Relaxed crystal structures

PrPdZn4 (P-6m2), relaxed in r2SCAN:
{"group": "P-6m2", "cell": {"a": 5.31, "c": 4.324}, "sites": [["Pr", "1a", 0, 0, 0], ["Pd", "1c", "1/3", "2/3", 0], ["Zn", "1e", "2/3", "1/3", 0], ["Zn", "3k", 0.4998, 0.5002, 0.5]]}

PrPdCd4 (P-6m2), relaxed in r2SCAN:
{"group": "P-6m2", "cell": {"a": 5.712, "c": 4.738}, "sites": [["Pr", "1a", 0, 0, 0], ["Pd", "1c", "1/3", "2/3", 0], ["Cd", "1e", "2/3", "1/3", 0], ["Cd", "3k", 0.497, 0.503, 0.5]]}

PrPdCd4 (Cmcm), relaxed in r2SCAN:
{"group": "Cmcm", "cell": {"a": 4.375, "b": 16.545, "c": 7.612}, "sites": [["Pr", "4c", 0, 0.1275, 0.25], ["Pd", "4c", 0, 0.7616, 0.25], ["Cd", "4c", 0, 0.9282, 0.25], ["Cd", "4b", 0, 0.5, 0], ["Cd", "8f", 0, 0.3216, 0.0585]]}

PrPdCd4 (Cmmm), relaxed in r2SCAN:
{"group": "Cmmm", "cell": {"a": 5.921, "b": 9.614, "c": 4.735}, "sites": [["Pr", "2a", 0, 0, 0], ["Cd", "4i", 0, 0.344, 0], ["Pd", "2c", 0.5, 0, 0.5], ["Cd", "4f", 0.25, 0.25, 0.5]]}

PrPtCd4 (Cmcm), relaxed in r2SCAN:
{"group": "Cmcm", "cell": {"a": 4.321, "b": 16.575, "c": 7.761}, "sites": [["Pr", "4c", 0, 0.1285, 0.25], ["Pt", "4c", 0, 0.7567, 0.25], ["Cd", "4c", 0, 0.9266, 0.25], ["Cd", "4b", 0, 0.5, 0], ["Cd", "8f", 0, 0.3221, 0.0601]]}

PrMgPdZn3 (R3m), relaxed in r2SCAN:
{"group": "R3m", "cell": {"a": 5.351, "c": 13.204}, "sites": [["Pr", "3a", 0, 0, 0], ["Mg", "3a", 0, 0, 0.2515], ["Pd", "3a", 0, 0, 0.6258], ["Zn", "9b", 0.4983, 0.5017, 0.1271]]}

PrMg2PdZn2 (Amm2), relaxed in r2SCAN:
{"group": "Amm2", "cell": {"a": 4.468, "b": 5.749, "c": 9.273}, "sites": [["Pr", "2a", 0, 0, 0], ["Pd", "2a", 0, 0, 0.3398], ["Zn", "2a", 0, 0, 0.6523], ["Zn", "2b", 0.5, 0, 0.5031], ["Mg", "4e", 0.5, 0.2466, 0.2536]]}

PrInSn2 (P4/mmm), relaxed in r2SCAN:
{"group": "P4/mmm", "cell": {"a": 4.791, "c": 4.697}, "sites": [["Pr", "1a", 0, 0, 0], ["In", "1c", 0.5, 0.5, 0], ["Sn", "2e", 0, 0.5, 0.5]]}

PrPdCdZn3 (R3m), relaxed in r2SCAN:
{"group": "R3m", "cell": {"a": 5.375, "c": 13.102}, "sites": [["Pr", "3a", 0, 0, 0], ["Cd", "3a", 0, 0, 0.2529], ["Pd", "3a", 0, 0, 0.6259], ["Zn", "9b", 0.4986, 0.5014, 0.1265]]}

PrMgPdZn3 (Amm2), relaxed in r2SCAN:
{"group": "Amm2", "cell": {"a": 4.368, "b": 5.305, "c": 9.642}, "sites": [["Pr", "2a", 0, 0, 0], ["Pd", "2a", 0, 0, 0.32], ["Zn", "2a", 0, 0, 0.6779], ["Mg", "2b", 0.5, 0, 0.491], ["Zn", "4e", 0.5, 0.2505, 0.2436]]}
